Relaxed surfaces of RhMg4LiF12 (I41md)

Miller indices refer to the conventional cell with roughly a = 6.6 Å, c = 18.3 Å. A slab's termination, or an adsorbate's site, needn't be the most stable one. Unless it was free, the lattice is the bulk crystal's, which may come from another functional.

A (100) slab (96 F, 8 Li, 32 Mg and 8 Rh atoms), relaxed in r2SCAN:
144
Lattice="6.5519 0 0 0 18.3065 0 0 0 28.1142" pbc="T T F"
F 0 13.795 7.199
F 3.276 7.651 7.849
F 3.276 10.585 7.807
F 3.276 13.765 7.761
F 3.276 16.828 7.822
F 3.276 1.626 7.93
Mg 3.276 12.266 8.875
Mg 3.276 15.255 8.905
F 1.227 0.057 9.017
F 5.324 0.057 9.017
F 1.254 6.079 9.023
F 5.298 6.079 9.023
Mg 3.276 18.295 8.998
F 1.255 3.106 9.077
F 5.297 3.106 9.077
Li 3.276 6.297 9.132
F 1.273 9.088 9.065
Rh 3.276 9.13 9.087
F 5.279 9.088 9.065
F 1.277 12.192 9.072
F 5.275 12.192 9.072
Rh 0 13.71 9.077
F 1.258 15.325 9.083
F 5.294 15.325 9.083
Mg 0 1.553 9.234
Mg 0 16.809 9.202
Mg 3.276 2.878 9.317
Mg 0 4.646 9.325
Mg 0 7.616 9.279
Li 0 10.726 9.321
F 3.276 4.551 10.337
F 3.276 10.736 10.349
F 3.276 13.745 10.316
F 3.276 16.798 10.358
F 3.276 1.399 10.485
F 3.276 7.625 10.465
F 0 16.842 11.135
F 0 1.568 11.186
F 0 4.611 11.236
F 0 7.585 11.217
F 0 10.64 11.174
F 0 13.67 11.15
F 1.968 3.08 12.342
F 4.584 3.08 12.342
Mg 3.276 10.721 12.308
Mg 3.276 13.78 12.265
Mg 3.276 16.72 12.32
Rh 3.276 4.553 12.37
F 2 6.104 12.415
F 4.552 6.104 12.415
Mg 3.276 7.703 12.409
F 1.994 9.178 12.415
F 4.558 9.178 12.415
Mg 0 12.179 12.4
F 2.001 12.211 12.422
F 4.551 12.211 12.422
Li 0 15.175 12.351
F 1.98 15.259 12.402
F 4.572 15.259 12.402
F 1.969 18.266 12.446
F 4.583 18.266 12.446
Li 3.276 1.449 12.46
Mg 0 9.218 12.497
Rh 0 18.283 12.462
Mg 0 3.105 12.554
Mg 0 6.132 12.574
F 0 10.722 13.741
F 0 16.8 13.737
F 0 1.521 13.752
F 0 4.595 13.781
F 0 7.662 13.757
F 0 13.679 13.796
F 3.276 4.526 14.318
F 3.276 13.749 14.333
F 3.276 1.568 14.373
F 3.276 7.647 14.378
F 3.276 10.675 14.362
F 3.276 16.815 14.358
Mg 3.276 15.285 15.54
Mg 3.276 0.065 15.617
Mg 3.276 12.258 15.56
F 1.282 0.025 15.7
F 5.27 0.025 15.7
Mg 3.276 3.026 15.714
F 1.275 3.058 15.692
F 5.277 3.058 15.692
F 1.296 6.105 15.712
F 5.256 6.105 15.712
F 1.307 9.113 15.668
Rh 3.276 9.129 15.653
F 5.245 9.113 15.668
Li 0 10.602 15.654
Rh 0 13.706 15.744
F 1.276 15.257 15.699
F 5.276 15.257 15.699
Mg 0 16.856 15.706
Mg 0 1.568 15.806
Mg 0 4.626 15.849
Li 3.276 6.021 15.763
Mg 0 7.567 15.794
F 1.308 12.234 15.773
F 5.244 12.234 15.773
F 3.276 1.487 16.941
F 3.276 10.721 16.928
F 3.276 13.764 16.878
F 3.276 16.739 16.898
F 3.276 4.517 16.964
F 3.276 7.689 16.979
F 0 10.553 17.629
F 0 16.778 17.65
F 0 1.582 17.765
F 0 4.592 17.798
F 0 7.645 17.756
F 0 13.704 17.777
Li 3.276 1.573 18.793
Mg 0 12.032 18.797
Mg 3.276 13.799 18.789
Mg 3.276 16.769 18.835
Mg 3.276 7.656 18.912
Mg 3.276 10.706 18.88
F 1.999 3.038 19.042
F 4.553 3.038 19.042
Rh 3.276 4.557 19.037
F 2.018 6.171 19.032
F 4.534 6.171 19.032
F 2.021 12.259 19.037
F 4.531 12.259 19.037
Li 0 15.45 18.982
F 2.003 18.242 19.049
F 4.549 18.242 19.049
Rh 0 18.283 19.028
Mg 0 9.142 19.116
F 2.048 9.21 19.097
F 4.503 9.21 19.097
F 2.022 15.233 19.092
F 4.53 15.233 19.092
Mg 0 3.112 19.239
Mg 0 6.102 19.21
F 0 10.78 20.184
F 0 1.432 20.307
F 0 7.674 20.292
F 0 16.804 20.265
F 0 4.612 20.353
F 3.276 4.642 20.915

A (100) slab (96 F, 8 Li, 32 Mg and 8 Rh atoms), relaxed in r2SCAN:
144
Lattice="6.5519 0 0 0 18.3065 0 0 0 26.7769" pbc="T T F"
F 3.276 1.512 7.146
F 3.276 7.765 7.083
F 3.276 4.513 7.169
F 3.276 10.67 7.151
F 3.276 13.777 7.173
F 3.276 16.79 7.219
Li 3.276 6.077 7.988
Mg 3.276 0.05 8.341
Mg 3.276 3.041 8.301
Mg 3.276 12.255 8.303
F 1.227 0.022 8.391
F 5.325 0.022 8.391
F 1.224 3.061 8.409
F 5.328 3.061 8.409
F 1.237 6.127 8.354
F 5.315 6.127 8.354
F 1.269 9.119 8.376
Rh 3.276 9.146 8.39
F 5.283 9.119 8.376
F 1.251 12.197 8.368
F 5.301 12.197 8.368
Rh 0 13.693 8.432
F 1.227 15.289 8.404
Mg 3.276 15.284 8.356
F 5.325 15.289 8.404
Mg 0 4.639 8.549
Mg 0 1.57 8.558
Mg 0 7.593 8.588
Mg 0 16.858 8.633
Li 0 10.589 8.697
F 3.276 1.516 9.699
F 3.276 7.65 9.712
F 3.276 10.756 9.699
F 3.276 13.74 9.692
F 3.276 16.784 9.728
F 3.276 4.492 9.805
F 0 13.678 10.34
F 0 1.528 10.528
F 0 4.609 10.513
F 0 7.638 10.534
F 0 10.676 10.516
F 0 16.799 10.534
Li 3.276 1.504 11.638
Mg 3.276 7.684 11.644
Rh 3.276 4.539 11.744
F 1.999 6.104 11.74
F 4.553 6.104 11.74
F 1.996 9.185 11.724
F 4.556 9.185 11.724
Mg 3.276 10.715 11.667
F 1.992 12.226 11.726
F 4.559 12.226 11.726
Mg 3.276 13.785 11.68
F 1.973 15.255 11.72
F 4.579 15.255 11.72
Mg 3.276 16.733 11.702
Mg 0 3.117 11.808
F 1.963 3.069 11.758
F 4.588 3.069 11.758
Mg 0 6.122 11.813
Mg 0 9.202 11.832
Mg 0 12.148 11.808
Rh 0 18.288 11.825
F 1.971 18.269 11.783
F 4.581 18.269 11.783
Li 0 15.263 11.869
F 0 13.706 13.021
F 0 1.544 13.081
F 0 4.603 13.078
F 0 7.627 13.066
F 0 10.688 13.087
F 0 16.817 13.129
F 3.276 7.664 13.648
F 3.276 1.535 13.69
F 3.276 10.698 13.696
F 3.276 13.756 13.699
F 3.276 16.781 13.711
F 3.276 4.553 13.755
Mg 3.276 0.049 14.944
Li 3.276 6.11 14.908
Mg 3.276 2.995 14.969
F 1.305 9.116 14.994
Rh 3.276 9.134 14.952
F 5.246 9.116 14.994
F 1.312 12.222 15.019
F 5.239 12.222 15.019
Mg 3.276 12.271 14.969
Rh 0 13.692 15.032
F 1.277 15.257 15.037
Mg 3.276 15.275 14.964
F 5.275 15.257 15.037
F 1.28 0.031 15.053
F 5.271 0.031 15.053
Mg 0 1.561 15.11
F 1.283 3.073 15.051
F 5.268 3.073 15.051
Mg 0 4.632 15.097
F 1.303 6.102 15.057
F 5.249 6.102 15.057
Mg 0 7.58 15.075
Li 0 10.657 15.139
Mg 0 16.837 15.133
F 3.276 7.646 16.243
F 3.276 10.681 16.249
F 3.276 16.791 16.243
F 3.276 1.523 16.261
F 3.276 13.762 16.264
F 3.276 4.525 16.437
F 0 7.631 17.049
F 0 13.645 16.972
F 0 1.603 17.078
F 0 4.587 17.085
F 0 10.67 17.078
F 0 16.804 17.065
Li 3.276 1.436 18.08
Mg 3.276 7.705 18.144
Mg 3.276 10.723 18.219
Mg 3.276 13.792 18.228
Mg 3.276 16.746 18.188
Rh 3.276 4.54 18.345
F 2.025 3.044 18.409
F 4.527 3.044 18.409
Mg 0 6.131 18.421
F 2.049 6.136 18.373
F 4.503 6.136 18.373
Mg 0 9.204 18.436
F 2.049 9.175 18.386
F 4.503 9.175 18.386
F 2.052 12.214 18.368
F 4.5 12.214 18.368
F 2.039 15.28 18.423
F 4.513 15.28 18.423
Rh 0 18.3 18.387
F 2.007 18.273 18.401
F 4.545 18.273 18.401
Mg 0 3.102 18.474
Mg 0 12.195 18.476
Li 0 15.23 18.789
F 0 1.517 19.626
F 0 4.624 19.604
F 0 7.637 19.558
F 0 10.665 19.631
F 0 13.666 19.608
F 0 16.918 19.694

A (110) slab (72 F, 6 Li, 24 Mg and 6 Rh atoms), relaxed in r2SCAN:
108
Lattice="9.2658 0 0 -4.6329 9.1533 0 0 0 28.7127" pbc="T T F"
F -0.818 4.742 7.305
F 1.639 0.024 7.532
F 1.785 3.038 7.471
F 1.853 6.28 7.631
F 6.165 3.108 7.659
F 6.089 6.101 7.66
Mg 2.288 1.537 8.488
Rh -2.24 4.599 8.548
Mg 2.203 4.573 8.488
Mg -2.435 7.66 8.497
Li 6.815 1.793 8.761
Mg 2.474 7.401 8.972
F 3.24 9.145 9.288
F -1.352 9.139 9.377
F 3.199 3.013 9.472
F -1.292 3.053 9.464
F -1.389 6.27 9.457
F 3.337 5.856 9.574
F -3.809 7.667 9.901
F 0.916 1.526 9.965
F 5.515 1.474 9.994
F 5.579 4.46 10.017
F 0.887 4.65 9.968
F 0.929 7.649 10.061
Rh 4.575 9.151 10.82
Mg 4.546 0.054 10.914
Mg 4.592 3.009 10.868
Mg 0.008 3.132 10.866
Li 4.741 5.938 10.872
Mg -0.084 6.132 10.894
F 8.326 1.547 11.746
F 3.575 7.681 11.673
F 3.652 1.53 11.798
F -0.936 4.596 11.787
F -0.948 7.651 11.808
F 3.698 4.512 11.87
F 5.989 0.035 12.31
F 6.001 3.042 12.32
F 1.353 3.074 12.293
F 1.376 6.103 12.295
F 5.996 6.117 12.295
F -3.35 9.096 12.252
Li 2.264 1.503 13.206
Mg 6.916 1.551 13.193
Rh 2.274 4.548 13.216
Mg 6.903 4.622 13.189
Mg -2.367 7.586 13.214
Mg 2.275 7.687 13.183
F 7.827 0.016 14.075
F -1.456 3.059 14.092
F 3.185 3.074 14.149
F -1.454 6.1 14.114
F 3.187 6.121 14.086
F -1.464 9.127 14.114
F 0.863 1.523 14.599
F 5.504 1.544 14.627
F 0.852 4.55 14.599
F 5.511 4.593 14.637
F -3.772 7.635 14.621
F 0.869 7.651 14.564
Mg 9.219 0.045 15.524
Mg -0.05 3.01 15.499
Mg 4.591 3.11 15.53
Li -0.053 6.08 15.506
Mg 4.6 6.127 15.52
Rh -0.042 9.124 15.496
F 3.692 1.526 16.417
F 8.312 1.541 16.418
F 3.672 4.612 16.403
F 3.685 7.618 16.393
F -0.963 7.651 16.42
F -1.034 4.519 16.461
F 1.381 9.088 16.843
F 1.38 0.02 16.925
F 1.369 3.075 16.905
F 1.336 6.107 16.915
F 5.891 3.104 17.04
F 6.009 6.124 16.966
Li 7.057 1.361 17.841
Mg 2.232 1.555 17.818
Mg 2.229 4.631 17.799
Mg 2.275 7.585 17.845
Mg -2.309 7.708 17.847
Rh 6.892 4.574 17.893
F 3.204 0.073 18.744
F 3.246 3.072 18.652
F -1.4 6.102 18.748
F 3.198 6.051 18.719
F 3.262 9.036 18.696
F -1.493 3.09 18.812
F 5.654 1.279 19.139
F -3.608 7.63 19.248
F 0.882 7.589 19.241
F 0.928 1.693 19.256
F 0.964 4.562 19.336
F 5.556 4.569 19.425
Mg 4.791 2.825 19.74
Li 4.498 6.369 19.952
Rh 0.076 0.022 20.164
Mg -0.119 3.083 20.216
Mg -0.029 6.113 20.225
Mg -0.113 9.149 20.225
F 8.405 1.524 21.053
F 4.169 1.704 21.081
F 3.849 7.684 21.054
F -0.677 4.6 21.181
F -0.532 7.615 21.242
F 1.498 0.165 21.408

A (211) slab (96 F, 8 Li, 32 Mg and 8 Rh atoms), relaxed in r2SCAN with the first 60 atoms held:
144
Lattice="10.2589 0 0 3.9823 13.2379 0 0 0 27.387" pbc="T T F"
Mg 7.909 0.507 11.369
F 1.282 3.487 11.523
F 9.121 4.965 11.537
Rh 6.05 7.733 11.595
F 13.298 10.54 11.685
F 10.889 12.011 11.681
Mg 10.602 1.784 11.846
F 3.992 4.794 11.994
F 11.8 6.239 12.021
Mg 8.854 9.062 12.092
F 5.762 11.821 12.147
F 9.646 0.068 12.168
Mg 3.09 3.086 12.332
F 6.67 6.074 12.465
F 4.32 7.558 12.515
F 2.093 1.357 12.645
Mg 11.547 10.339 12.569
F 8.447 13.089 12.613
Mg 5.72 4.333 12.798
F 9.449 7.393 12.957
F 7.04 8.831 12.966
F 7.245 1.168 13.104
F 4.817 2.626 13.136
Mg 4.035 11.641 13.056
Li 8.454 5.63 13.282
F 12.169 8.65 13.451
F 9.777 10.131 13.454
Mg 6.665 12.888 13.522
F 9.944 2.464 13.613
F 7.502 3.889 13.616
Rh 11.18 6.922 13.765
F 4.647 9.952 13.934
F 12.486 11.413 13.929
Li 5.416 0.947 14.006
F 2.425 3.761 14.094
F 10.282 5.205 14.109
Mg 3.725 8.252 14.262
F 7.357 11.231 14.416
F 4.937 12.709 14.43
Rh 8.142 2.239 14.489
F 5.131 5.047 14.579
F 2.722 6.517 14.574
Mg 6.417 9.528 14.739
F 3.633 0.746 14.914
F 10.066 12.538 14.888
Mg 10.946 3.569 14.985
F 7.855 6.327 15.04
F 5.462 7.813 15.061
Mg 9.164 10.831 15.226
F 8.762 0.58 15.358
F 6.412 2.064 15.408
Mg 3.38 4.845 15.462
F 10.54 7.595 15.506
F 8.168 9.101 15.538
Mg 11.794 12.078 15.692
F 1.282 1.899 15.85
F 9.132 3.338 15.859
Mg 6.127 6.148 15.949
F 3.061 8.912 15.997
F 10.892 10.37 16.029
F 11.634 4.97 7.111
F 13.262 12.227 7.385
F 4.062 6.278 7.564
F 1.751 0.174 7.825
Li 10.568 3.283 7.805
F 9.754 1.659 7.889
Rh 3.042 4.633 7.988
F 6.855 7.518 7.95
F 4.512 1.588 8.287
F 2.107 2.935 8.341
F 9.636 8.705 8.38
Li 11.632 11.848 8.395
Mg 5.787 6.064 8.513
Rh 3.992 13.227 8.699
F 4.886 4.311 8.796
F 7.207 2.839 8.853
Mg 8.498 7.292 8.921
F 12.229 10.134 8.964
Mg 2.833 1.239 9.089
F 7.569 5.555 9.235
F 9.873 11.775 9.164
F 9.919 4.118 9.271
Mg 11.195 8.565 9.461
F 4.607 11.442 9.502
Mg 5.488 2.555 9.608
F 2.405 5.323 9.667
F 12.488 13.025 9.673
F 10.284 6.803 9.765
Mg 3.601 9.852 9.963
F 7.385 12.8 9.992
F 1.049 1.064 10.122
Mg 8.172 3.856 10.144
F 2.745 8.087 10.13
F 5.131 6.684 10.226
Li 6.302 11.266 10.476
F 6.095 0.901 10.597
F 3.693 2.372 10.574
Mg 10.831 5.12 10.643
F 5.414 9.35 10.647
F 7.846 7.954 10.704
Rh 9.119 12.399 10.831
F 8.833 2.226 11.115
F 6.388 3.675 11.086
Li 3.338 6.409 11.109
F 8.2 10.65 11.131
F 10.612 9.241 11.206
Li 0.27 0.045 16.067
F 4.016 3.183 16.447
F 1.619 4.6 16.405
Mg 8.731 7.496 16.505
F 13.598 11.637 16.473
F 5.843 10.162 16.557
Rh 3.006 1.418 16.675
F 4.289 5.904 16.853
F 6.633 4.415 16.952
F 8.487 11.499 16.993
F 6.063 12.971 17.018
Mg 5.819 2.66 17.086
Li 11.236 8.921 17.165
F 7.011 7.068 17.347
F 9.396 5.733 17.407
Rh 3.961 10.004 17.413
F 11.177 12.811 17.446
Mg 8.465 4.073 17.533
F 4.805 1.052 17.597
F 11.958 7.175 17.695
F 9.789 0.83 17.755
F 9.585 8.523 17.832
Mg 6.711 11.338 17.907
Mg 11.215 5.447 18.023
F 7.484 2.425 18.143
Mg 3.443 6.849 18.283
F 12.526 9.916 18.316
F 2.305 2.037 18.443
F 4.499 8.372 18.434
Mg 9.428 12.529 18.412
F 10.177 3.708 18.555
F 4.962 11.086 18.75
Mg 8.142 0.631 18.845
Mg 10.75 1.902 18.96
F 2.564 5.339 19.097
F 7.79 12.082 19.283
F 6.55 0.115 19.744
F 9.389 1.385 20.14

A (112) slab (72 F, 6 Li, 24 Mg and 6 Rh atoms), relaxed in r2SCAN with the first 36 atoms held:
108
Lattice="9.2658 0 0 0 10.2589 0 0 0 25.6153" pbc="T T F"
F 1.418 0.001 11.319
F 6.027 0.023 11.304
F 5.531 5.131 11.319
F 0.922 5.153 11.304
Li 0 3.324 11.412
Mg 4.633 3.38 11.44
Mg 2.316 8.51 11.44
Li 6.949 8.454 11.412
F 8.345 1.541 11.542
F 7.871 6.67 11.542
F 3.731 1.61 11.555
F 3.219 6.739 11.555
F 1.402 2.725 12.68
F 6.05 2.722 12.696
F 0.899 7.852 12.696
F 5.547 7.855 12.68
Rh 6.949 0.921 12.792
Mg 2.316 0.998 12.831
Rh 0 6.05 12.792
Mg 4.633 6.127 12.831
F 3.735 4.319 12.922
F 8.343 4.32 12.95
F 3.215 9.449 12.922
F 7.872 9.449 12.95
F 5.554 0.281 14.031
F 1.395 5.41 14.031
F 0.902 0.333 14.079
F 6.047 5.462 14.079
Mg 2.316 3.628 14.162
Mg 6.949 3.725 14.211
Mg 4.633 8.757 14.162
Mg 0 8.854 14.211
F 3.231 1.899 14.312
F 7.849 1.91 14.3
F 3.719 7.029 14.312
F 8.367 7.04 14.3
F 6.213 1.957 7.148
F 0.736 7.087 7.148
F 1.525 2.099 7.199
F 5.424 7.228 7.199
F 8.198 3.952 7.264
F 8.017 9.081 7.264
F 3.611 3.853 7.4
F 3.338 8.982 7.4
Li 2.297 0.282 7.505
Mg 7.04 0.343 7.528
Li 4.652 5.411 7.505
Mg 9.175 5.472 7.528
Mg 6.973 3.121 8.541
Mg 9.242 8.25 8.541
Rh 2.368 3.041 8.64
F 1.359 4.787 8.606
F 5.97 4.802 8.586
Rh 4.581 8.17 8.64
F 0.979 9.931 8.586
F 5.59 9.916 8.606
F 3.374 1.345 8.735
F 3.575 6.475 8.735
F 7.967 1.377 8.85
F 8.248 6.506 8.85
Mg 0.053 0.596 10.011
Mg 4.653 0.715 10.036
F 1.033 2.319 9.962
F 5.589 2.433 9.977
Mg 6.897 5.725 10.011
Mg 2.296 5.845 10.036
F 5.916 7.449 9.962
F 1.36 7.562 9.977
F 7.89 4.025 10.122
F 8.325 9.154 10.122
F 3.236 4.076 10.203
F 3.713 9.206 10.203
Li 4.587 1.222 15.411
Li 2.362 6.351 15.411
Mg 9.248 1.301 15.485
F 0.994 3.003 15.543
F 5.642 2.995 15.532
Mg 6.967 6.43 15.485
F 1.307 8.124 15.532
F 5.956 8.133 15.543
F 3.381 4.586 15.679
F 7.917 4.669 15.712
F 3.569 9.715 15.679
F 8.298 9.798 15.712
F 5.818 0.52 16.758
F 1.239 0.582 16.842
F 1.131 5.65 16.758
F 5.71 5.712 16.842
F 8.311 2.288 16.949
F 7.904 7.417 16.949
Mg 0.083 4.008 17.045
Rh 4.714 3.964 16.995
Rh 2.235 9.094 16.995
Mg 6.866 9.138 17.045
F 3.756 2.252 17.172
F 3.194 7.381 17.172
Mg 6.845 1.602 17.893
Mg 0.104 6.732 17.893
Mg 2.268 1.613 18.092
Mg 4.682 6.742 18.092
F 5.987 3.22 18.345
F 0.962 8.35 18.345
F 1.203 3.065 18.381
F 5.746 8.195 18.381
F 7.628 0.012 18.474
F 3.922 5.028 18.511
F 8.587 5.142 18.474
F 3.027 10.158 18.511

A (100) slab (72 F, 6 Li, 24 Mg and 6 Rh atoms), relaxed in r2SCAN:
108
Lattice="6.5519 0 0 0 18.3065 0 0 0 23.501" pbc="T T F"
F 3.276 7.77 7.138
F 3.276 1.506 7.154
F 3.276 4.505 7.152
F 3.276 10.66 7.203
F 3.276 13.769 7.217
F 3.276 16.786 7.249
Li 3.276 6.04 8.022
Mg 3.276 3.042 8.305
F 1.238 6.129 8.321
F 5.314 6.129 8.321
F 1.226 0.025 8.36
F 5.326 0.025 8.36
Mg 3.276 0.054 8.366
F 1.222 3.064 8.373
F 5.33 3.064 8.373
F 1.273 9.12 8.4
Rh 3.276 9.144 8.442
F 5.279 9.12 8.4
F 1.255 12.19 8.394
F 5.296 12.19 8.394
Mg 3.276 12.259 8.36
Rh 0 13.694 8.449
F 1.229 15.291 8.401
Mg 3.276 15.283 8.394
F 5.323 15.291 8.401
Mg 0 1.572 8.505
Mg 0 4.636 8.502
Mg 0 7.589 8.555
Mg 0 16.858 8.568
Li 0 10.61 8.663
F 3.276 1.526 9.708
F 3.276 13.741 9.743
F 3.276 4.502 9.787
F 3.276 7.672 9.78
F 3.276 10.741 9.752
F 3.276 16.779 9.761
F 0 13.693 10.398
F 0 1.539 10.477
F 0 4.61 10.465
F 0 7.633 10.492
F 0 10.681 10.477
F 0 16.804 10.472
Li 3.276 1.512 11.75
Mg 0 3.123 11.75
F 1.956 3.062 11.75
F 4.596 3.062 11.75
Rh 3.276 4.527 11.75
Mg 0 6.115 11.75
F 1.992 6.094 11.75
F 4.56 6.094 11.75
Mg 3.276 7.674 11.75
Mg 0 9.196 11.75
F 1.989 9.187 11.75
F 4.563 9.187 11.75
Mg 3.276 10.717 11.75
Mg 0 12.153 11.75
F 1.981 12.231 11.75
F 4.571 12.231 11.75
Mg 3.276 13.786 11.75
F 1.963 15.25 11.75
F 4.589 15.25 11.75
Li 0 15.263 11.75
Mg 3.276 16.734 11.75
Rh 0 18.296 11.75
F 1.967 18.275 11.75
F 4.585 18.275 11.75
F 0 1.539 13.024
F 0 4.61 13.036
F 0 7.633 13.009
F 0 10.681 13.024
F 0 16.804 13.029
F 0 13.693 13.103
F 3.276 4.502 13.714
F 3.276 7.672 13.721
F 3.276 10.741 13.749
F 3.276 16.779 13.74
F 3.276 1.526 13.792
F 3.276 13.741 13.758
Li 0 10.61 14.838
Mg 0 7.589 14.946
Mg 0 16.858 14.933
Mg 0 1.572 14.996
Mg 0 4.636 14.999
F 1.226 0.025 15.141
F 5.326 0.025 15.141
Mg 3.276 0.054 15.135
F 1.222 3.064 15.128
F 5.33 3.064 15.128
F 1.273 9.12 15.101
Rh 3.276 9.144 15.059
F 5.279 9.12 15.101
F 1.255 12.19 15.107
F 5.296 12.19 15.107
Mg 3.276 12.259 15.141
Rh 0 13.694 15.052
F 1.229 15.291 15.1
Mg 3.276 15.283 15.107
F 5.323 15.291 15.1
Mg 3.276 3.042 15.196
F 1.238 6.129 15.18
F 5.314 6.129 15.18
Li 3.276 6.04 15.479
F 3.276 1.506 16.347
F 3.276 4.505 16.349
F 3.276 10.66 16.298
F 3.276 13.769 16.284
F 3.276 16.786 16.252
F 3.276 7.77 16.363

A (100) slab with CO added as an adsorbate (1 C, 72 F, 6 Li, 24 Mg, 1 O and 6 Rh atoms), relaxed in r2SCAN with the first 66 atoms held:
110
Lattice="6.5519 0 0 0 18.3065 0 0 0 23.501" pbc="T T F"
F 3.276 1.506 5.904
F 3.276 4.505 5.902
F 3.276 7.77 5.888
F 3.276 10.66 5.953
F 3.276 13.769 5.967
F 3.276 16.786 5.999
Li 3.276 6.04 6.772
F 1.226 0.025 7.11
F 5.326 0.025 7.11
Mg 3.276 0.054 7.116
Mg 3.276 3.042 7.055
F 1.222 3.064 7.123
F 5.33 3.064 7.123
F 1.238 6.129 7.071
F 5.314 6.129 7.071
F 1.273 9.12 7.15
F 5.279 9.12 7.15
F 1.255 12.19 7.144
F 5.296 12.19 7.144
Mg 3.276 12.259 7.11
Mg 3.276 15.283 7.144
Rh 3.276 9.144 7.192
Rh 0 13.694 7.199
F 1.229 15.291 7.151
F 5.323 15.291 7.151
Mg 0 1.572 7.255
Mg 0 4.636 7.252
Mg 0 7.589 7.305
Mg 0 16.858 7.318
Li 0 10.61 7.413
F 3.276 1.526 8.458
F 3.276 4.502 8.537
F 3.276 7.672 8.53
F 3.276 10.741 8.502
F 3.276 13.741 8.493
F 3.276 16.779 8.511
F 0 13.693 9.148
F 0 1.539 9.227
F 0 4.61 9.215
F 0 7.633 9.242
F 0 10.681 9.227
F 0 16.804 9.222
Li 3.276 1.512 10.5
Mg 0 3.123 10.5
F 1.956 3.062 10.5
F 4.596 3.062 10.5
Rh 3.276 4.527 10.5
Mg 0 6.115 10.5
F 1.992 6.094 10.5
F 4.56 6.094 10.5
Mg 3.276 7.674 10.5
Mg 0 9.196 10.5
F 1.989 9.187 10.5
F 4.563 9.187 10.5
Mg 3.276 10.717 10.5
Mg 0 12.153 10.5
F 1.981 12.231 10.5
F 4.571 12.231 10.5
Mg 3.276 13.786 10.5
F 1.963 15.25 10.5
F 4.589 15.25 10.5
Li 0 15.263 10.5
Mg 3.276 16.734 10.5
Rh 0 18.296 10.5
F 1.967 18.275 10.5
F 4.585 18.275 10.5
F -0.001 1.534 11.779
F 0 4.606 11.788
F 0 7.632 11.761
F 6.55 10.676 11.772
F 0 16.799 11.773
F 6.55 13.669 11.891
F 3.276 4.494 12.472
F 3.276 7.665 12.475
F 3.277 10.755 12.495
F 3.282 13.745 12.515
F 3.279 16.775 12.495
F 3.278 1.516 12.55
Li 6.55 10.561 13.563
Mg 6.55 1.576 13.747
Mg 0 4.635 13.748
Mg 0 7.582 13.697
Mg 0.001 16.868 13.66
Rh 3.276 9.143 13.81
F 1.254 12.191 13.834
F 5.303 12.19 13.846
F 1.228 15.284 13.834
Mg 3.278 15.278 13.837
F 5.328 15.285 13.845
F 1.227 0.021 13.897
F 5.325 0.019 13.901
Mg 3.276 0.056 13.891
Mg 3.276 3.049 13.947
F 1.222 3.059 13.886
F 5.329 3.06 13.887
F 1.237 6.123 13.935
F 5.315 6.123 13.937
F 1.268 9.118 13.857
F 5.283 9.118 13.858
Mg 3.279 12.244 13.871
Rh 0.004 13.69 13.894
Li 3.276 6.042 14.231
F 3.273 13.761 15.034
F 3.272 16.768 15.002
F 3.276 1.504 15.104
F 3.274 4.503 15.112
F 3.275 7.764 15.121
F 3.276 10.681 15.052
C 0.017 13.674 15.75
O 0.034 13.646 16.877
